Relaxed point defects in MgY4Ni4 (Immm)

Each is one defect in a periodic cell, named by the atoms that it adds and removes. Nearby atoms may have rearranged, and its site needn't be the most stable one. Unless it was free, the lattice is the bulk crystal's, which may come from another functional.

One interstitial H atom (HMg2Ni8Y8), relaxed in r2SCAN with the lattice free:
19
Lattice="3.9548 0.0019 3.7284 -3.9519 0.0004 3.7252 -5.9294 -12.7165 5.5839" pbc="T T T"
Ni -1.947 -4.301 3.724
Ni -3.9 -2.852 3.725
Ni 0.03 -2.935 3.725
Ni -5.918 -9.817 5.595
Ni -3.947 -8.399 5.585
Y -3.942 -5.097 5.568
Y 0.009 -5.097 5.607
Y -1.963 -2.01 5.612
Y 1.988 -2.009 5.567
Y -7.897 -10.692 7.443
Y -5.916 -7.6 7.448
Y -3.942 -10.692 7.453
Y -1.987 -7.658 7.451
H -1.159 -5.647 7.454
Ni -1.98 -4.318 7.451
Mg -9.862 -12.711 9.311
Mg -5.927 -12.708 9.309
Ni -5.917 -9.811 9.3
Ni -3.946 -8.396 9.314
